Relaxed surfaces of GdSmCrNiSi4 (Pmmn)

Miller indices refer to the conventional cell with roughly a = 4.1 Å, b = 4.0 Å, c = 16.9 Å. A slab's termination, or an adsorbate's site, needn't be the most stable one. Unless it was free, the lattice is the bulk crystal's, which may come from another functional.

A (111) slab (16 Cr, 16 Gd, 16 Ni, 64 Si and 16 Sm atoms), relaxed in r2SCAN with the first 56 atoms held:
128
Lattice="5.7229 0 0 -0.0702 34.3131 0 0 0 26.7475" pbc="T T F"
Si -0.018 13.17 11.329
Si 2.809 30.326 11.329
Si 1.431 4.982 11.395
Si 4.257 22.138 11.395
Gd 2.844 14.298 11.52
Gd -0.053 31.455 11.52
Sm 4.292 6.032 11.573
Sm 1.396 23.189 11.573
Si -0.018 15.497 11.723
Si 2.809 32.654 11.723
Ni 1.431 7.225 11.775
Ni 4.257 24.381 11.775
Si 0.018 1.182 12.204
Ni 4.292 9.455 12.152
Si 2.844 18.339 12.204
Ni 1.396 26.611 12.152
Gd 2.879 2.381 12.406
Sm 1.431 10.647 12.353
Gd -0.018 19.538 12.406
Sm 4.257 27.804 12.353
Si 4.292 11.697 12.531
Si 1.396 28.854 12.531
Si 0.018 3.51 12.597
Si 2.844 20.666 12.597
Si 0.018 8.109 13.375
Si 2.879 8.093 13.372
Cr 1.431 16.673 13.373
Cr 4.292 16.686 13.375
Si -0.018 25.249 13.372
Si 2.844 25.266 13.375
Cr 1.396 33.842 13.375
Cr 4.257 33.83 13.373
Si 4.327 4.505 14.216
Si 2.879 12.693 14.15
Si 1.431 21.661 14.216
Si -0.018 29.849 14.15
Gd 0.018 13.821 14.341
Gd 2.844 30.978 14.341
Sm 1.466 5.555 14.394
Sm 4.292 22.712 14.394
Si 2.879 15.02 14.544
Si -0.018 32.176 14.544
Ni 4.327 6.747 14.596
Ni 1.431 23.904 14.596
Si 2.914 0.705 15.025
Ni 1.466 8.978 14.973
Si 0.018 17.862 15.025
Ni 4.292 26.134 14.973
Gd 0.053 1.904 15.227
Sm 4.327 10.17 15.175
Gd 2.879 19.06 15.227
Sm 1.431 27.326 15.175
Si 2.914 3.032 15.418
Si 1.466 11.22 15.352
Si 0.018 20.189 15.418
Si 4.292 28.377 15.352
Cr 1.401 0.4 7.949
Cr 4.266 0.382 7.924
Si 0.112 8.988 7.939
Si 2.674 8.979 7.936
Si 2.911 13.688 8.502
Si 0.008 30.621 8.475
Si 4.36 5.396 8.588
Si 1.443 22.595 8.555
Sm 1.379 6.454 8.762
Gd -0.027 14.857 8.843
Sm 4.218 23.733 8.821
Gd 2.775 31.803 8.776
Ni 4.252 7.643 8.91
Si 5.64 32.895 8.86
Si 2.816 15.933 8.993
Ni 1.345 24.767 9.067
Si 2.861 1.762 9.427
Ni 1.391 10.082 9.443
Sm 4.243 11.124 9.442
Si -0.038 18.842 9.434
Ni 4.222 27.031 9.48
Si 1.377 12.296 9.637
Gd 2.785 20.004 9.644
Si 5.638 21.162 9.636
Sm 1.33 28.216 9.567
Si 4.165 29.276 9.584
Gd 5.684 2.925 9.658
Si 2.821 4.051 9.675
Si 2.846 8.595 10.517
Si 5.697 8.582 10.521
Cr 1.398 17.178 10.532
Cr 4.277 17.183 10.532
Si 2.768 25.714 10.546
Cr 1.342 34.297 10.489
Cr 4.253 34.295 10.482
Si -0.03 25.727 10.561
Si 0.056 7.601 16.183
Si 2.93 7.61 16.189
Si 0.027 24.809 16.224
Si 2.869 24.793 16.229
Cr 1.415 33.367 16.21
Cr 4.295 33.366 16.206
Cr 1.459 16.18 16.263
Cr 4.313 16.188 16.268
Si 4.329 21.124 17.047
Si 0.088 12.063 17.137
Gd 2.941 13.217 17.114
Si 2.902 29.431 17.063
Gd 0.038 30.559 17.093
Si 1.57 4.011 17.232
Sm 4.403 5.091 17.205
Ni 1.506 6.27 17.28
Si 0.037 14.366 17.34
Sm 1.47 22.3 17.283
Ni 4.33 23.319 17.296
Si 2.865 31.738 17.3
Ni 4.366 8.487 17.677
Si 0.081 0.3 17.768
Ni 1.47 25.786 17.835
Gd 2.938 1.376 17.909
Sm 1.508 9.548 17.945
Si 2.904 17.585 17.866
Gd 0.042 18.677 17.964
Sm 4.342 26.994 17.99
Si 1.357 28.051 18.128
Si 5.692 2.565 18.208
Si 4.281 10.65 18.217
Si 2.844 19.841 18.316
Cr 1.498 15.762 18.792
Cr 4.355 15.785 18.807
Si 3.057 24.447 18.792
Si 5.593 24.446 18.789

A (102) slab (12 Cr, 12 Gd, 12 Ni, 48 Si and 12 Sm atoms), relaxed in r2SCAN with the first 56 atoms held:
96
Lattice="4.0218 0 0 0 37.5482 0 0 0 30.33" pbc="T T F"
Si 1.005 14.024 12.228
Si 1.005 32.799 12.228
Si 3.016 8.953 12.41
Cr 1.005 18.327 12.416
Si 3.016 27.727 12.41
Cr 1.005 37.101 12.416
Si 3.016 12.897 12.771
Si 3.016 31.671 12.771
Ni 1.005 7.927 12.904
Ni 1.005 26.701 12.904
Gd 1.005 2.835 13.095
Gd 1.005 21.61 13.095
Gd 3.016 15.939 13.566
Gd 3.016 34.713 13.566
Ni 3.016 10.848 13.757
Ni 3.016 29.622 13.757
Si 1.005 5.877 13.891
Si 1.005 24.651 13.891
Cr 3.016 0.447 14.245
Cr 3.016 19.221 14.245
Si 1.005 9.821 14.252
Si 1.005 28.595 14.252
Si 3.016 4.75 14.433
Si 3.016 23.524 14.433
Si 1.005 17.917 14.873
Si 1.005 36.691 14.873
Sm 1.005 12.82 15.067
Sm 1.005 31.594 15.067
Sm 3.016 7.72 15.263
Sm 3.016 26.494 15.263
Si 3.016 2.623 15.457
Si 3.016 21.397 15.457
Si 1.005 15.79 15.897
Si 1.005 34.565 15.897
Cr 1.005 1.319 16.085
Si 3.016 10.719 16.079
Cr 1.005 20.093 16.085
Si 3.016 29.493 16.079
Si 3.016 14.663 16.439
Si 3.016 33.437 16.439
Ni 1.005 9.693 16.573
Ni 1.005 28.467 16.573
Gd 1.005 4.601 16.764
Gd 1.005 23.376 16.764
Gd 3.016 17.705 17.235
Gd 3.016 36.479 17.235
Ni 3.016 12.613 17.426
Ni 3.016 31.388 17.426
Si 1.005 7.643 17.559
Si 1.005 26.417 17.559
Cr 3.016 2.213 17.914
Si 1.005 11.587 17.92
Cr 3.016 20.987 17.914
Si 1.005 30.361 17.92
Si 3.016 6.516 18.102
Si 3.016 25.29 18.102
Sm 1.005 9.175 7.929
Si 1.005 12.291 8.493
Si 3.016 7.13 8.689
Si 3.016 11.127 9.106
Ni 1.005 6.231 9.256
Gd 1.005 1.079 9.667
Si 1.005 4.082 9.964
Gd 3.016 14.074 9.971
Ni 3.016 9.082 10.1
Si 1.005 8.05 10.616
Si 3.016 3.008 10.688
Cr 3.016 36.239 10.702
Cr 3.016 17.536 10.8
Si 1.005 16.097 11.121
Si 1.005 34.884 11.186
Sm 1.005 11.036 11.423
Sm 3.016 5.939 11.573
Sm 1.005 29.724 11.571
Si 3.016 0.919 11.812
Si 3.016 19.813 11.844
Si 1.005 0.847 18.518
Si 1.005 19.501 18.486
Sm 3.016 9.59 18.759
Sm 1.005 33.376 18.757
Sm 3.016 28.278 18.907
Si 3.016 4.43 19.143
Si 3.016 23.217 19.209
Cr 1.005 21.778 19.531
Cr 1.005 3.075 19.628
Si 1.005 36.307 19.643
Si 3.016 31.265 19.714
Ni 1.005 30.233 20.23
Gd 1.005 25.24 20.359
Si 3.016 35.232 20.366
Gd 3.016 0.687 20.663
Ni 3.016 33.084 21.074
Si 1.005 28.188 21.224
Si 1.005 32.185 21.64
Si 3.016 27.022 21.836
Sm 3.016 30.14 22.401

A (110) slab (16 Cr, 16 Gd, 16 Ni, 64 Si and 16 Sm atoms), relaxed in r2SCAN with the first 64 atoms held:
128
Lattice="5.7229 0 0 0 33.8325 0 0 0 25.4744" pbc="T T F"
Si 0.018 1.441 10.591
Gd 2.879 2.657 10.591
Si 0.018 3.801 10.591
Si 2.879 8.45 10.591
Si 0.018 8.466 10.591
Si 2.879 13.115 10.591
Gd 0.018 14.259 10.591
Si 2.879 15.475 10.591
Si 0.018 18.357 10.591
Gd 2.879 19.573 10.591
Si 0.018 20.718 10.591
Si 0.018 25.383 10.591
Si 2.879 25.366 10.591
Si 2.879 30.031 10.591
Gd 0.018 31.176 10.591
Si 2.879 32.391 10.591
Cr 1.466 0.006 12.022
Si 4.327 5.053 12.022
Sm 1.466 6.118 12.022
Ni 4.327 7.327 12.022
Ni 1.466 9.589 12.022
Sm 4.327 10.798 12.022
Si 1.466 11.864 12.022
Cr 1.466 16.923 12.022
Cr 4.327 16.91 12.022
Si 4.327 21.969 12.022
Sm 1.466 23.034 12.022
Ni 4.327 24.243 12.022
Ni 1.466 26.505 12.022
Sm 4.327 27.715 12.022
Si 1.466 28.78 12.022
Cr 4.327 33.826 12.022
Si 2.914 1.441 13.452
Gd 0.053 2.657 13.452
Si 2.914 3.801 13.452
Si 0.053 8.45 13.452
Si 2.914 8.466 13.452
Si 0.053 13.115 13.452
Gd 2.914 14.259 13.452
Si 0.053 15.475 13.452
Si 2.914 18.357 13.452
Gd 0.053 19.573 13.452
Si 2.914 20.718 13.452
Si 0.053 25.366 13.452
Si 2.914 25.383 13.452
Si 0.053 30.031 13.452
Gd 2.914 31.176 13.452
Si 0.053 32.391 13.452
Cr 4.362 0.006 14.883
Si 1.501 5.053 14.883
Sm 4.362 6.118 14.883
Ni 1.501 7.327 14.883
Ni 4.362 9.589 14.883
Sm 1.501 10.798 14.883
Si 4.362 11.864 14.883
Cr 1.501 16.91 14.883
Cr 4.362 16.923 14.883
Si 1.501 21.969 14.883
Sm 4.362 23.034 14.883
Ni 1.501 24.243 14.883
Ni 4.362 26.505 14.883
Sm 1.501 27.715 14.883
Si 4.362 28.78 14.883
Cr 1.501 33.826 14.883
Si 2.943 3.765 7.719
Si 0.082 13.152 7.719
Si 2.943 20.681 7.719
Si 0.082 30.068 7.719
Si 2.845 1.469 7.826
Si 5.706 15.447 7.826
Si 2.845 18.385 7.826
Si 5.706 32.363 7.826
Gd 0.002 2.552 7.859
Gd 2.863 14.364 7.859
Gd 0.002 19.468 7.859
Gd 2.863 31.281 7.859
Si 2.854 8.464 7.965
Si 5.716 8.453 7.965
Si 2.854 25.38 7.965
Si 5.716 25.369 7.965
Si 1.407 4.969 9.054
Sm 4.27 6.082 9.128
Sm 1.409 10.834 9.128
Si 4.268 11.948 9.054
Si 1.407 21.885 9.054
Sm 4.27 22.998 9.128
Sm 1.409 27.751 9.128
Si 4.268 28.864 9.054
Cr 1.437 0.002 9.151
Cr 4.298 -0.002 9.151
Ni 1.423 7.21 9.208
Ni 4.284 9.707 9.208
Cr 1.437 16.918 9.151
Cr 4.298 16.914 9.151
Ni 1.423 24.126 9.208
Ni 4.284 26.623 9.208
Si 0.082 1.604 16.284
Gd 2.987 2.789 16.28
Si 0.1 8.461 16.289
Si 2.961 8.455 16.289
Gd 0.125 14.127 16.28
Si 2.944 15.312 16.284
Si 0.082 18.52 16.284
Gd 2.987 19.705 16.28
Si 0.1 25.377 16.289
Si 2.961 25.372 16.289
Gd 0.125 31.043 16.28
Si 2.944 32.229 16.284
Si 0.127 3.914 16.505
Si 2.989 13.002 16.505
Si 0.127 20.83 16.505
Si 2.989 29.919 16.505
Cr 1.553 0.023 17.507
Cr 1.553 16.939 17.507
Cr 4.415 16.893 17.507
Cr 4.415 33.81 17.507
Ni 4.406 7.385 17.64
Ni 1.544 9.531 17.64
Ni 4.406 24.302 17.64
Ni 1.544 26.447 17.64
Sm 1.553 6.246 17.72
Sm 4.414 10.671 17.72
Sm 1.553 23.162 17.72
Sm 4.414 27.587 17.72
Si 4.321 5.142 17.795
Si 1.459 11.774 17.795
Si 4.321 22.059 17.795
Si 1.459 28.69 17.795

A (012) slab (12 Cr, 12 Gd, 12 Ni, 48 Si and 12 Sm atoms), relaxed in r2SCAN:
96
Lattice="4.0715 0 0 0 37.4625 0 0 0 26.1625" pbc="T T F"
Sm 1.018 13.573 7.929
Sm 1.018 32.304 7.929
Gd 3.054 4.667 8.126
Gd 3.054 23.398 8.126
Si 3.054 15.644 8.635
Si 3.054 34.376 8.635
Cr 3.054 1.282 8.704
Si 1.018 10.66 8.667
Cr 3.054 20.014 8.704
Si 1.018 29.392 8.667
Si 1.018 6.7 8.826
Si 1.018 25.432 8.826
Ni 3.054 11.742 9.01
Ni 3.054 30.474 9.01
Si 1.018 2.696 9.055
Si 1.018 21.428 9.055
Si 3.054 17.724 9.705
Si 3.054 36.456 9.705
Ni 1.018 8.738 9.877
Ni 1.018 27.469 9.877
Si 3.054 13.74 10.033
Si 3.054 32.471 10.033
Si 1.018 4.762 10.208
Si 3.054 9.785 10.198
Si 1.018 23.493 10.208
Si 3.054 28.516 10.198
Cr 1.018 0.416 10.276
Cr 1.018 19.147 10.276
Gd 1.018 15.881 11.031
Gd 1.018 34.612 11.031
Sm 3.054 6.875 11.125
Sm 3.054 25.606 11.125
Sm 1.018 11.879 11.409
Sm 1.018 30.611 11.409
Gd 3.054 2.855 11.506
Gd 3.054 21.586 11.506
Cr 3.054 18.294 12.149
Cr 3.054 37.026 12.149
Si 1.018 8.927 12.192
Si 1.018 27.659 12.192
Si 3.054 14.002 12.389
Si 3.054 32.734 12.389
Si 1.018 5.026 12.552
Ni 3.054 9.947 12.594
Si 1.018 23.757 12.552
Ni 3.054 28.678 12.594
Si 1.018 0.871 12.751
Si 1.018 19.603 12.751
Si 3.054 16.133 13.412
Si 3.054 34.864 13.412
Ni 1.018 7.057 13.569
Si 3.054 11.979 13.61
Ni 1.018 25.788 13.569
Si 3.054 30.71 13.61
Si 1.018 3.002 13.774
Si 1.018 21.733 13.774
Si 3.054 8.077 13.97
Cr 1.018 17.441 14.014
Si 3.054 26.808 13.97
Cr 1.018 36.172 14.014
Gd 1.018 14.149 14.656
Gd 1.018 32.88 14.656
Sm 3.054 5.125 14.753
Sm 3.054 23.856 14.753
Sm 1.018 10.129 15.038
Sm 1.018 28.86 15.038
Gd 3.054 1.124 15.132
Gd 3.054 19.855 15.132
Cr 3.054 16.588 15.886
Cr 3.054 35.32 15.886
Si 1.018 7.219 15.965
Si 3.054 12.242 15.955
Si 1.018 25.951 15.965
Si 3.054 30.974 15.955
Si 1.018 3.264 16.129
Si 1.018 21.996 16.129
Ni 3.054 8.266 16.286
Ni 3.054 26.997 16.286
Si 1.018 18.011 16.458
Si 1.018 36.742 16.458
Si 3.054 14.308 17.107
Si 3.054 33.039 17.107
Ni 1.018 5.262 17.152
Ni 1.018 23.993 17.152
Si 3.054 10.304 17.337
Si 3.054 29.035 17.337
Si 1.018 1.36 17.527
Si 3.054 6.344 17.496
Cr 1.018 15.722 17.459
Si 1.018 20.091 17.527
Si 3.054 25.075 17.496
Cr 1.018 34.453 17.459
Gd 1.018 12.337 18.037
Gd 1.018 31.068 18.037
Sm 3.054 3.431 18.233
Sm 3.054 22.163 18.233
